Relaxed crystal structures

Li2SnV3O8 (Cc), relaxed in r2SCAN+U:
{"group": "Cc", "cell": {"a": 5.903, "b": 10.086, "c": 9.709, "beta": 90.32}, "sites": [["Li", "4a", 0, 0.0018, 0], ["Li", "4a", 0.0056, 0.3335, 0.9026], ["Sn", "4a", 0.0058, 0.335, 0.4998], ["V", "4a", 0.0048, 0.1757, 0.2251], ["V", "4a", 0.2449, 0.413, 0.2231], ["V", "4a", 0.2566, 0.0852, 0.718], ["O", "4a", 0.0042, 0.1616, 0.6106], ["O", "4a", 0.006, 0.4832, 0.3442], ["O", "4a", 0.0116, 0.3257, 0.1093], ["O", "4a", 0.2266, 0.2536, 0.3516], ["O", "4a", 0.2469, 0.0794, 0.1087], ["O", "4a", 0.2643, 0.4186, 0.6056], ["O", "4a", 0.2811, 0.2427, 0.8465], ["O", "4a", 0.4969, 0.4939, 0.8137]]}

Pb2FeVO6 (P4mm), relaxed in r2SCAN+U:
{"group": "P4mm", "cell": {"a": 3.773, "c": 9.29}, "sites": [["Pb", "1a", 0, 0, 0], ["Pb", "1a", 0, 0, 0.5443], ["V", "1b", 0.5, 0.5, 0.3182], ["Fe", "1b", 0.5, 0.5, 0.7831], ["O", "1b", 0.5, 0.5, 0.1443], ["O", "1b", 0.5, 0.5, 0.5813], ["O", "2c", 0.5, 0, 0.3562], ["O", "2c", 0.5, 0, 0.8477]]}

Pb2FeVO6 (I4mm), relaxed in r2SCAN+U:
{"group": "I4mm", "cell": {"a": 5.318, "c": 9.312}, "sites": [["Pb", "4b", 0, 0.5, 0], ["V", "2a", 0, 0, 0.2845], ["Fe", "2a", 0, 0, 0.7631], ["O", "2a", 0, 0, 0.1061], ["O", "2a", 0, 0, 0.5689], ["O", "8c", 0.2433, 0.2433, 0.3301]]}

VO (P3m1), relaxed in r2SCAN+U:
{"group": "P3m1", "cell": {"a": 2.986, "c": 23.531}, "sites": [["V", "1a", 0, 0, 0], ["V", "1b", "1/3", "2/3", 0.1098], ["V", "1b", "1/3", "2/3", 0.2254], ["V", "1b", "1/3", "2/3", 0.3358], ["V", "1c", "2/3", "1/3", 0.4457], ["V", "1c", "2/3", "1/3", 0.5567], ["V", "1c", "2/3", "1/3", 0.6679], ["V", "1c", "2/3", "1/3", 0.7792], ["V", "1c", "2/3", "1/3", 0.8901], ["O", "1c", "2/3", "1/3", 0.0549], ["O", "1a", 0, 0, 0.1675], ["O", "1c", "2/3", "1/3", 0.2805], ["O", "1a", 0, 0, 0.3908], ["O", "1b", "1/3", "2/3", 0.5011], ["O", "1a", 0, 0, 0.6123], ["O", "1b", "1/3", "2/3", 0.7236], ["O", "1a", 0, 0, 0.8348], ["O", "1b", "1/3", "2/3", 0.9451]]}

VO (Cm), relaxed in r2SCAN+U:
{"group": "Cm", "cell": {"a": 4.986, "b": 3.054, "c": 50.133, "beta": 90.17}, "sites": [["V", "2a", 0, 0, 0], ["V", "2a", 0.0002, 0, 0.0523], ["V", "2a", 0, 0, 0.1045], ["V", "2a", 0.0016, 0, 0.1589], ["V", "2a", 0.0047, 0, 0.2111], ["V", "2a", 0.0063, 0, 0.2636], ["V", "2a", 0.0062, 0, 0.3158], ["V", "2a", 0.0076, 0, 0.3702], ["V", "2a", 0.0096, 0, 0.4222], ["V", "2a", 0.3374, 0, 0.4742], ["V", "2a", 0.3377, 0, 0.5265], ["V", "2a", 0.338, 0, 0.5787], ["V", "2a", 0.6657, 0, 0.6307], ["V", "2a", 0.6677, 0, 0.6828], ["V", "2a", 0.6692, 0, 0.7371], ["V", "2a", 0.669, 0, 0.7894], ["V", "2a", 0.6688, 0, 0.8416], ["V", "2a", 0.6703, 0, 0.896], ["V", "2a", 0.6723, 0, 0.9481], ["O", "2a", 0.0018, 0, 0.6047], ["O", "2a", 0.0065, 0, 0.7099], ["O", "2a", 0.0132, 0, 0.8156], ["O", "2a", 0.0164, 0, 0.922], ["O", "2a", 0.3216, 0, 0.6567], ["O", "2a", 0.3248, 0, 0.7632], ["O", "2a", 0.3315, 0, 0.8688], ["O", "2a", 0.3362, 0, 0.974], ["O", "2a", 0.3444, 0, 0.0785], ["O", "2a", 0.3475, 0, 0.1849], ["O", "2a", 0.3505, 0, 0.2897], ["O", "2a", 0.3538, 0, 0.3962], ["O", "2a", 0.6561, 0, 0.0261], ["O", "2a", 0.6623, 0, 0.2373], ["O", "2a", 0.6627, 0, 0.1317], ["O", "2a", 0.6688, 0, 0.343], ["O", "2a", 0.6736, 0, 0.4482], ["O", "2a", 0.6819, 0, 0.5526], ["O", "2a", 0.9935, 0, 0.5003]]}

VO (Cm), relaxed in r2SCAN+U:
{"group": "Cm", "cell": {"a": 4.993, "b": 3.063, "c": 34.16, "beta": 90.38}, "sites": [["V", "2a", 0, 0, 0], ["V", "2a", 0.0019, 0, 0.0766], ["V", "2a", 0.0049, 0, 0.1533], ["V", "2a", 0.3162, 0, 0.229], ["V", "2a", 0.3192, 0, 0.3057], ["V", "2a", 0.3228, 0, 0.3826], ["V", "2a", 0.3262, 0, 0.4594], ["V", "2a", 0.3284, 0, 0.536], ["V", "2a", 0.6571, 0, 0.6121], ["V", "2a", 0.9858, 0, 0.6881], ["V", "2a", 0.9896, 0, 0.7644], ["V", "2a", 0.9931, 0, 0.8441], ["V", "2a", 0.9965, 0, 0.9203], ["O", "2a", 0.3206, 0, 0.6501], ["O", "2a", 0.3295, 0, 0.8043], ["O", "2a", 0.3364, 0, 0.9602], ["O", "2a", 0.3469, 0, 0.1149], ["O", "2a", 0.6424, 0, 0.7263], ["O", "2a", 0.6493, 0, 0.8822], ["O", "2a", 0.6565, 0, 0.0382], ["O", "2a", 0.6605, 0, 0.1912], ["O", "2a", 0.6644, 0, 0.3441], ["O", "2a", 0.6716, 0, 0.4978], ["O", "2a", 0.9741, 0, 0.2674], ["O", "2a", 0.9811, 0, 0.421], ["O", "2a", 0.9935, 0, 0.5741]]}
